Relaxed structures: Ia-3 Gd2O3(110) on Fm-3m Cs2ZrCl6(110)

2 cells of Gd2O3(110) on 2 of Cs2ZrCl6(110), with [001] along [001]; the film is strained by −3.7% and −3.7% in the plane and +3.2% along its normal. The learned potential PET-MAD placed the film on the substrate, for up to three pairs of terminations. DFT then relaxed up to 6 Å on each side of the interface, with the rest of the substrate held and the rest of the film rigid, and the same atoms of each slab alone.

The strained slab of Ia-3 Gd2O3(110) alone (80 Gd and 120 O atoms), relaxed in r2SCAN+rVV10:
200
Lattice="0 10.3173 0 -14.5908 0 0 0 0 32" pbc="T T F"
O -10.619 0.437 7.018
O -14.466 2.724 7.028
O -11.037 3.455 6.976
Gd -5.128 4.357 6.974
O -3.324 5.595 7.018
O -7.17 7.882 7.028
O -3.742 8.614 6.976
Gd -12.424 9.515 6.974
O -7.075 3.378 7.195
Gd -1.739 4.018 7.204
O -14.371 8.537 7.195
Gd -9.035 9.177 7.204
O -3.741 2.811 7.346
Gd -9.065 4.19 7.273
O -11.036 7.969 7.347
Gd -1.77 9.349 7.273
O -7.553 0.401 7.422
O -0.258 5.56 7.422
Gd -12.967 4.355 7.467
Gd -5.671 9.513 7.467
Gd -11.033 1.808 8.684
Gd -3.737 6.966 8.684
O -12.823 0.258 8.847
O -1.737 0.546 8.786
O -5.528 5.417 8.847
O -9.033 5.705 8.786
O -5.237 0.771 9.035
Gd -7.177 1.874 8.981
O -12.533 5.93 9.035
Gd -14.473 7.033 8.981
Gd -14.511 1.84 9.077
O -9.176 2.96 9.095
Gd -7.216 6.999 9.077
O -1.88 8.119 9.095
O -1.598 3.4 9.328
O -8.893 8.559 9.328
Gd -3.403 1.91 9.394
O -12.735 3.174 9.373
Gd -10.698 7.069 9.394
O -5.439 8.333 9.373
Gd -8.827 4.426 10.805
Gd -1.532 9.585 10.805
O -7.42 0.475 10.877
O -10.738 0.965 10.867
O -6.903 3.204 10.939
O -0.125 5.633 10.877
O -3.443 6.124 10.867
O -14.198 8.363 10.939
Gd -12.702 4.734 11.046
Gd -5.406 9.893 11.046
Gd -5.383 4.824 11.055
Gd -12.678 9.983 11.055
O -3.366 0.439 11.227
O -0.044 0.915 11.193
O -3.875 3.211 11.176
O -10.662 5.597 11.227
O -7.339 6.074 11.193
O -11.171 8.37 11.176
Gd -1.944 4.47 11.311
Gd -9.24 9.629 11.311
Gd -7.416 1.911 12.749
O -12.633 3.197 12.684
Gd -0.121 7.07 12.749
O -5.338 8.355 12.684
O -9.171 3.409 12.785
O -1.876 8.567 12.785
O -1.589 2.913 12.927
O -8.884 8.071 12.927
Gd -10.856 1.872 13.008
Gd -3.56 1.869 13.009
Gd -10.856 7.028 13.009
Gd -3.561 7.03 13.008
O -5.535 0.829 13.092
O -12.831 5.988 13.092
O -12.541 0.333 13.231
O -5.246 5.491 13.231
O -9.082 0.545 13.332
Gd -14.296 1.831 13.268
O -1.787 5.704 13.332
Gd -7.001 6.99 13.268
Gd -12.461 4.45 14.701
Gd -5.166 9.609 14.701
O -7.115 2.83 14.829
O -3.77 3.309 14.804
O -14.41 7.989 14.829
O -11.065 8.468 14.804
O -3.255 0.547 14.864
O -10.55 5.706 14.864
Gd -9.028 4.094 14.966
Gd -1.73 4.159 14.963
Gd -9.026 9.318 14.963
Gd -1.733 9.252 14.966
O -0.21 0.545 15.067
O -10.942 2.815 15.103
O -14.284 3.298 15.123
O -7.506 5.704 15.067
O -3.647 7.974 15.103
O -6.988 8.457 15.123
Gd -5.597 4.461 15.23
Gd -12.892 9.62 15.23
O -8.976 0.538 16.598
O -1.681 5.696 16.598
O -5.529 0.331 16.693
Gd -3.77 1.837 16.657
O -12.825 5.489 16.693
Gd -11.066 6.996 16.657
O -12.533 0.835 16.845
O -5.238 5.994 16.845
Gd -14.504 1.875 16.921
Gd -7.207 1.871 16.921
Gd -14.502 7.029 16.921
Gd -7.209 7.033 16.921
O -1.886 2.91 16.999
O -9.182 8.068 16.999
O -8.886 3.41 17.149
O -1.591 8.569 17.149
Gd -10.644 1.904 17.184
O -5.439 3.204 17.243
Gd -3.349 7.062 17.184
O -12.735 8.363 17.243
Gd -1.524 4.442 18.612
Gd -8.819 9.601 18.612
O -0.135 0.446 18.718
O -3.475 0.925 18.738
O -7.431 5.605 18.718
O -10.77 6.083 18.738
O -14.207 3.197 18.776
O -6.912 8.356 18.776
Gd -5.391 4.743 18.878
Gd -12.684 4.806 18.876
Gd -12.687 9.902 18.878
Gd -5.389 9.965 18.876
O -10.646 0.432 19.038
O -7.302 0.913 19.013
O -11.161 3.192 18.978
O -3.351 5.59 19.038
O -0.007 6.072 19.013
O -3.866 8.35 18.978
Gd -9.252 4.449 19.14
Gd -1.957 9.607 19.14
Gd -0.134 1.906 20.534
O -5.352 3.19 20.45
Gd -7.429 7.064 20.534
O -12.647 8.348 20.45
O -1.893 3.393 20.555
O -9.188 8.551 20.555
O -8.887 2.898 20.722
O -1.592 8.056 20.722
O -12.84 0.84 20.846
Gd -10.865 1.878 20.777
Gd -3.562 1.862 20.777
O -5.544 5.999 20.846
Gd -10.858 7.021 20.777
Gd -3.569 7.036 20.777
O -5.233 0.34 21.044
Gd -6.994 1.829 21.021
O -12.528 5.498 21.044
Gd -14.289 6.987 21.021
O -1.796 0.519 21.12
O -9.092 5.678 21.12
Gd -5.176 4.49 22.445
Gd -12.471 9.648 22.445
O -10.554 0.533 22.555
O -14.404 2.862 22.562
O -11.094 3.294 22.576
O -3.259 5.692 22.555
O -7.109 8.021 22.562
O -3.798 8.453 22.576
Gd -1.732 4.122 22.725
Gd -9.028 9.281 22.725
O -7.487 0.56 22.849
O -3.659 2.832 22.819
O -7.001 3.302 22.846
Gd -9.063 4.134 22.78
O -0.192 5.719 22.849
O -10.955 7.991 22.819
O -14.297 8.461 22.846
Gd -1.768 9.293 22.78
Gd -12.86 4.497 23.131
Gd -5.565 9.656 23.131
O -12.868 0.381 24.31
O -1.74 0.579 24.252
Gd -11.14 1.861 24.308
O -5.573 5.539 24.31
O -9.035 5.738 24.252
Gd -3.845 7.02 24.308
Gd -14.481 1.896 24.521
Gd -7.204 1.938 24.462
Gd -14.499 7.097 24.462
Gd -7.186 7.055 24.521
O -5.243 1.019 24.654
Gd -3.265 1.924 24.717
O -9.174 2.643 24.682
O -12.539 6.177 24.654
Gd -10.56 7.083 24.717
O -1.878 7.802 24.682
O -1.644 3.371 24.815
O -8.94 8.529 24.815
O -12.763 3.153 24.869
O -5.467 8.312 24.869

The interface (60 Cl, 20 Cs, 80 Gd, 120 O and 10 Zr atoms), relaxed in r2SCAN+rVV10:
290
Lattice="0 10.3173 0 -14.5908 0 0 0 0 51.2" pbc="T T F"
Cl -9.098 0.005 6.575
Cl -1.802 0.005 6.575
Cl -12.799 10.313 6.571
Cl -5.503 10.313 6.571
Zr -7.297 0.001 8.22
Zr -0.002 0.001 8.22
Cl -7.296 2.478 8.299
Cl -0.001 2.478 8.299
Cl -7.3 7.84 8.298
Cl -0.004 7.84 8.298
Cs -10.942 2.443 8.404
Cs -3.646 2.443 8.404
Cs -10.941 7.871 8.391
Cs -3.645 7.871 8.391
Cl -12.881 10.316 10.052
Cl -9.013 10.315 10.052
Cl -5.585 10.316 10.052
Cl -1.718 10.315 10.052
Cl -12.675 5.163 10.192
Cl -9.211 5.152 10.194
Cl -5.38 5.163 10.192
Cl -1.916 5.152 10.194
Cs -14.589 2.556 11.942
Cs -7.294 2.556 11.942
Cs -14.587 7.764 11.942
Cs -7.292 7.764 11.942
Cl -10.95 2.687 11.983
Cl -3.654 2.687 11.983
Zr -10.943 5.16 11.97
Zr -3.647 5.16 11.97
Cl -10.942 7.633 11.98
Cl -3.647 7.633 11.98
Cl -12.693 5.159 13.713
Cl -9.193 5.159 13.713
Cl -5.397 5.159 13.713
Cl -1.898 5.159 13.713
Cl -12.841 0 13.862
Cl -9.045 0 13.862
Cl -5.546 0 13.862
Cl -1.75 0 13.862
Zr -7.295 0 15.611
Zr 0 0 15.611
Cl -7.295 2.475 15.611
Cl 0 2.475 15.611
Cs -10.943 2.579 15.611
Cs -3.648 2.579 15.611
Cs -10.943 7.738 15.611
Cs -3.648 7.738 15.611
Cl -7.295 7.843 15.611
Cl 0 7.843 15.611
Cl -12.841 0 17.361
Cl -9.045 0 17.361
Cl -5.546 0 17.361
Cl -1.75 0 17.361
Cl -12.693 5.159 17.509
Cl -9.193 5.159 17.509
Cl -5.397 5.159 17.509
Cl -1.898 5.159 17.509
Cs -7.266 2.601 19.25
Cl -10.935 2.715 19.217
Cl -3.652 2.683 19.244
Cs -0.025 2.654 19.173
Cl -3.66 7.621 19.208
Cs -14.578 7.702 19.19
Cl -10.939 7.652 19.249
Cs -7.306 7.723 19.233
Zr -3.651 5.127 19.268
Zr -10.938 5.205 19.261
Cl -1.794 0.006 20.921
Cl -12.893 0.082 20.916
Cl -12.67 5.168 21.039
Cl -9.197 5.164 21.034
Cl -5.381 5.178 21.046
Cl -1.907 5.196 21.025
Cl -8.995 0.023 21.077
Cl -5.532 10.305 21.097
Zr -0.06 0.077 22.608
Cs -10.901 2.542 22.644
Cs -3.62 7.844 22.657
Cl -0.109 2.519 22.764
Cl -14.548 7.929 22.772
Zr -7.26 10.3 22.818
Cl -7.363 7.832 22.87
Cl -7.208 2.443 22.953
Cs -11.034 7.595 23.862
Cs -3.727 2.956 24.235
Cl -12.738 0.177 24.269
Cl -1.825 10.269 24.386
Cl -9.168 0.071 24.467
Cl -5.5 10.102 24.575
O -3.686 1.81 26.816
O -3.836 4.814 26.794
O -10.947 6.936 26.772
O -7.524 7.226 26.94
Gd -13.145 0.651 26.998
O -0.245 2.103 26.975
Gd -5.814 5.838 26.97
O -14.527 6.515 27.003
Gd -1.925 0.509 27.207
O -7.236 1.413 27.155
Gd -9.207 5.653 27.246
O -11.206 9.961 27.215
Gd -9.215 0.616 27.269
Gd -1.935 5.868 27.274
Gd -5.315 0.465 27.421
O -10.851 4.116 27.396
O -7.275 4.446 27.524
Gd -12.606 5.639 27.452
O -3.532 9.281 27.458
O -0.044 9.616 27.598
Gd -3.575 3.17 28.584
Gd -10.851 8.308 28.644
O -1.682 4.438 28.877
O -5.414 6.606 28.941
O -8.919 9.538 28.926
O -12.774 1.523 28.989
O -9.406 1.957 28.964
Gd -7.336 2.805 29.022
O -2.088 7.14 28.983
Gd -0.13 2.802 29.068
Gd -7.394 7.928 29.068
Gd -0.034 7.991 29.056
O -2.081 1.542 29.221
O -5.3 1.931 29.203
O -9.326 6.618 29.205
O -12.612 7.072 29.185
O -13.17 4.382 29.251
O -5.865 9.514 29.25
Gd -11.242 3.139 29.37
Gd -3.937 8.316 29.394
O -7.343 4.362 30.727
O -0.054 9.52 30.728
Gd -9.406 0.476 30.792
O -3.888 4.127 30.774
Gd -2.112 5.634 30.799
O -11.19 9.276 30.78
Gd -12.854 0.538 31.048
O -10.87 4.647 30.995
O -3.578 9.809 31.007
Gd -5.54 0.569 31.051
O -7.522 1.59 31.111
Gd -12.834 5.715 31.063
Gd -5.551 5.676 31.058
O -0.222 6.746 31.116
Gd -1.707 0.603 31.303
O -14.534 2.103 31.274
Gd -8.993 5.742 31.316
O -7.225 7.256 31.261
O -11.048 1.85 31.39
O -3.75 7.004 31.394
Gd -7.162 3.119 32.747
Gd -14.457 8.278 32.747
O -5.254 1.874 32.911
O -13.069 4.282 32.852
O -1.817 4.76 32.873
O -12.55 7.033 32.911
O -5.773 9.441 32.852
O -9.113 9.919 32.873
Gd -11.03 3.42 33.012
Gd -3.732 3.483 33.01
Gd -11.027 8.642 33.01
Gd -3.734 8.579 33.012
O -2.208 1.869 33.113
O -5.645 4.748 33.147
O -9.504 7.027 33.113
O -12.94 9.907 33.147
O -8.989 4.268 33.173
O -1.694 9.426 33.173
Gd -0.299 3.126 33.275
Gd -7.595 8.284 33.275
O -10.976 1.874 34.643
O -3.68 7.032 34.643
Gd -5.759 0.588 34.708
O -7.514 2.086 34.744
Gd -13.054 5.747 34.708
O -0.219 7.244 34.744
O -14.522 1.59 34.886
O -7.227 6.748 34.886
Gd -9.199 0.549 34.967
Gd -1.903 0.546 34.968
Gd -9.198 5.705 34.968
Gd -1.904 5.707 34.967
O -11.173 4.665 35.051
O -3.878 9.824 35.051
Gd -12.639 0.508 35.227
O -3.588 4.168 35.19
Gd -5.343 5.667 35.227
O -10.884 9.327 35.19
O -0.13 4.381 35.291
O -7.425 9.539 35.291
Gd -10.804 3.127 36.66
Gd -3.509 8.286 36.66
O -5.457 1.507 36.788
O -2.112 1.986 36.763
O -8.893 4.383 36.823
O -12.753 6.666 36.788
O -9.408 7.145 36.763
O -1.597 9.542 36.823
Gd -7.371 2.771 36.925
Gd -0.073 2.836 36.921
Gd -0.075 7.929 36.925
Gd -7.369 7.995 36.921
O -5.848 4.381 37.026
O -13.144 9.54 37.026
O -9.285 1.492 37.062
O -12.626 1.976 37.082
O -1.99 6.651 37.062
O -5.331 7.134 37.082
Gd -3.94 3.138 37.188
Gd -11.235 8.297 37.188
Gd -2.113 0.514 38.615
O -0.024 4.373 38.557
Gd -9.408 5.673 38.615
O -7.319 9.532 38.557
O -11.168 4.166 38.652
O -3.872 9.325 38.652
O -3.581 4.671 38.804
O -10.876 9.829 38.804
Gd -5.549 0.547 38.879
Gd -12.847 0.552 38.88
Gd -12.845 5.706 38.879
Gd -5.551 5.71 38.88
O -0.229 1.587 38.958
O -7.524 6.745 38.958
Gd -8.987 0.581 39.142
O -7.229 2.087 39.108
Gd -1.691 5.739 39.142
O -14.524 7.246 39.108
O -3.782 1.881 39.201
O -11.078 7.04 39.201
Gd -14.452 3.147 40.529
Gd -7.157 8.306 40.529
O -5.766 4.265 40.614
O -9.087 4.733 40.632
O -13.061 9.424 40.614
O -1.792 9.892 40.632
O -12.527 1.889 40.67
O -5.232 7.048 40.67
Gd -3.71 3.432 40.789
Gd -11.023 3.489 40.779
Gd -11.006 8.59 40.789
Gd -3.728 8.648 40.779
O -9.506 1.888 40.901
O -2.211 7.046 40.901
Gd -7.596 3.115 41.024
O -1.681 4.295 40.951
O -12.942 4.78 40.964
Gd -0.301 8.273 41.024
O -8.977 9.454 40.951
O -5.646 9.939 40.964
Gd -13.03 0.568 42.423
O -3.653 1.863 42.41
O -0.22 2.041 42.436
Gd -5.734 5.727 42.423
O -10.948 7.021 42.41
O -7.515 7.2 42.436
Gd -1.895 0.528 42.724
O -7.233 1.597 42.673
Gd -9.191 5.687 42.724
O -14.528 6.756 42.673
Gd -9.224 0.54 42.806
O -3.878 4.644 42.762
Gd -1.929 5.698 42.806
O -11.173 9.803 42.762
O -10.869 4.144 42.938
O -3.574 9.302 42.938
O -7.405 4.372 43.026
O -0.11 9.53 43.026
Gd -5.352 0.51 43.087
Gd -12.647 5.668 43.087
Gd -3.427 3.038 44.294
O -1.577 4.245 44.342
Gd -10.722 8.196 44.294
O -8.872 9.404 44.342
O -12.723 1.504 44.406
O -5.428 6.663 44.406
Gd -0.085 2.734 44.517
Gd -7.351 2.824 44.471
Gd -7.38 7.892 44.517
Gd -0.056 7.982 44.471
O -9.359 2.082 44.554
O -2.064 7.24 44.554
O -1.917 1.453 44.719
Gd -11.313 3.017 44.731
O -13.073 4.276 44.705
O -9.213 6.612 44.719
Gd -4.017 8.175 44.731
O -5.778 9.434 44.705
O -5.362 2.188 44.757
O -12.658 7.347 44.757

The strained slab of Ia-3 Gd2O3(110) alone (80 Gd and 120 O atoms), relaxed in r2SCAN+rVV10:
200
Lattice="0 10.3173 0 -14.5908 0 0 0 0 32" pbc="T T F"
O -3.67 1.824 6.979
O -0.204 2.114 7.049
O -10.965 6.982 6.979
O -7.5 7.272 7.049
Gd -13.116 0.67 7.11
Gd -5.82 5.828 7.11
O -7.233 1.398 7.163
O -3.875 4.834 7.194
O -14.528 6.557 7.162
O -11.17 9.993 7.193
Gd -1.931 0.565 7.326
Gd -9.226 5.723 7.326
Gd -9.213 0.65 7.4
Gd -1.917 5.807 7.4
O -10.829 4.155 7.54
O -3.533 9.315 7.54
Gd -5.298 0.516 7.557
Gd -12.594 5.675 7.557
O -7.318 4.47 7.652
O -0.023 9.628 7.652
Gd -3.569 3.182 8.744
Gd -10.864 8.341 8.744
O -1.638 4.42 9.034
O -8.934 9.579 9.034
O -12.749 1.495 9.076
O -9.396 1.971 9.071
Gd -7.342 2.843 9.139
O -5.454 6.654 9.076
O -2.101 7.129 9.07
Gd -0.047 8.001 9.138
Gd -0.102 2.799 9.18
Gd -7.397 7.958 9.18
O -2.033 1.512 9.321
O -5.325 1.945 9.316
O -9.328 6.671 9.321
O -12.621 7.104 9.316
O -13.156 4.384 9.362
O -5.86 9.543 9.361
Gd -11.233 3.169 9.484
Gd -3.937 8.328 9.484
O -7.344 4.376 10.833
O -0.049 9.534 10.833
Gd -9.407 0.493 10.916
O -3.891 4.143 10.904
Gd -2.112 5.652 10.916
O -11.187 9.302 10.904
O -10.871 4.667 11.109
O -3.576 9.825 11.109
Gd -12.85 0.544 11.172
Gd -5.545 0.575 11.172
O -7.523 1.607 11.225
Gd -12.84 5.734 11.172
Gd -5.555 5.702 11.172
O -0.227 6.766 11.225
Gd -1.701 0.607 11.422
O -14.525 2.116 11.38
Gd -8.996 5.765 11.422
O -7.23 7.275 11.38
O -11.048 1.869 11.498
O -3.753 7.028 11.497
Gd -7.161 3.133 12.86
Gd -14.457 8.292 12.86
O -5.253 1.888 13.024
O -13.068 4.296 12.965
O -1.817 4.774 12.986
O -12.549 7.047 13.024
O -5.773 9.454 12.965
O -9.112 9.933 12.986
Gd -11.029 3.434 13.125
Gd -3.731 3.497 13.123
Gd -3.733 8.593 13.125
Gd -11.026 8.656 13.123
O -2.208 1.882 13.226
O -9.503 7.041 13.226
O -8.989 4.281 13.286
O -5.644 4.762 13.261
O -1.693 9.44 13.286
O -12.94 9.921 13.261
Gd -0.299 3.14 13.388
Gd -7.594 8.298 13.388
Gd -5.758 0.602 14.821
O -10.975 1.887 14.756
Gd -13.054 5.761 14.821
O -3.68 7.046 14.756
O -7.513 2.1 14.857
O -0.218 7.258 14.857
O -14.521 1.603 14.999
O -7.226 6.762 14.999
Gd -9.198 0.562 15.08
Gd -1.902 0.56 15.081
Gd -9.198 5.719 15.081
Gd -1.903 5.721 15.08
O -11.173 4.679 15.164
O -3.877 9.838 15.164
Gd -12.638 0.522 15.34
O -3.588 4.182 15.303
Gd -5.343 5.681 15.34
O -10.883 9.341 15.303
O -0.129 4.395 15.404
O -7.425 9.553 15.404
Gd -10.803 3.141 16.773
Gd -3.508 8.3 16.773
O -5.457 1.521 16.901
O -2.112 2 16.876
O -8.892 4.397 16.936
O -12.752 6.68 16.901
O -9.407 7.159 16.876
O -1.597 9.556 16.936
Gd -7.37 2.784 17.038
Gd -0.073 2.85 17.034
Gd -0.075 7.943 17.038
Gd -7.368 8.009 17.034
O -5.848 4.395 17.139
O -13.143 9.553 17.139
O -9.284 1.506 17.175
O -12.626 1.989 17.195
O -1.989 6.665 17.175
O -5.33 7.148 17.195
Gd -3.939 3.152 17.302
Gd -11.234 8.31 17.302
Gd -2.112 0.528 18.729
O -0.023 4.387 18.67
Gd -9.408 5.687 18.729
O -7.318 9.546 18.67
O -11.167 4.18 18.765
O -3.872 9.339 18.765
O -3.58 4.684 18.917
O -10.876 9.843 18.917
Gd -12.846 0.566 18.993
Gd -5.549 0.561 18.992
Gd -12.844 5.72 18.992
Gd -5.551 5.724 18.993
O -0.228 1.601 19.071
O -7.524 6.759 19.071
O -7.228 2.101 19.221
O -14.524 7.26 19.221
Gd -8.986 0.595 19.256
O -3.781 1.895 19.314
Gd -1.691 5.753 19.256
O -11.077 7.054 19.314
Gd -14.451 3.161 20.642
Gd -7.156 8.32 20.642
O -5.765 4.279 20.727
O -9.087 4.747 20.745
O -13.061 9.438 20.727
O -1.791 9.905 20.745
O -12.526 1.903 20.783
O -5.231 7.062 20.783
Gd -3.71 3.445 20.902
Gd -11.023 3.503 20.893
Gd -11.005 8.604 20.902
Gd -3.727 8.661 20.893
O -9.505 1.901 21.014
O -2.21 7.06 21.014
Gd -7.596 3.129 21.138
O -1.681 4.309 21.064
O -12.941 4.794 21.078
Gd -0.3 8.287 21.138
O -8.976 9.467 21.064
O -5.646 9.953 21.078
Gd -13.029 0.582 22.536
O -3.653 1.877 22.523
O -0.219 2.055 22.549
Gd -5.734 5.74 22.536
O -10.948 7.035 22.523
O -7.514 7.214 22.549
Gd -1.895 0.542 22.837
O -7.232 1.611 22.786
Gd -9.19 5.701 22.837
O -14.527 6.77 22.786
Gd -9.224 0.553 22.92
O -3.877 4.658 22.875
Gd -1.928 5.712 22.92
O -11.172 9.817 22.875
O -10.869 4.157 23.051
O -7.405 4.385 23.139
O -3.573 9.316 23.051
O -0.109 9.544 23.139
Gd -5.351 0.523 23.2
Gd -12.647 5.682 23.2
Gd -3.426 3.051 24.407
Gd -10.722 8.21 24.407
O -12.723 1.518 24.52
O -1.576 4.259 24.456
O -5.427 6.677 24.52
O -8.872 9.418 24.456
Gd -0.084 2.748 24.63
Gd -7.351 2.838 24.584
Gd -7.38 7.906 24.63
Gd -0.055 7.996 24.584
O -9.359 2.095 24.668
O -2.063 7.254 24.668
O -1.917 1.467 24.833
Gd -11.312 3.03 24.844
O -13.073 4.289 24.818
O -9.212 6.626 24.833
Gd -4.016 8.189 24.844
O -5.777 9.448 24.818
O -5.362 2.202 24.87
O -12.657 7.361 24.87
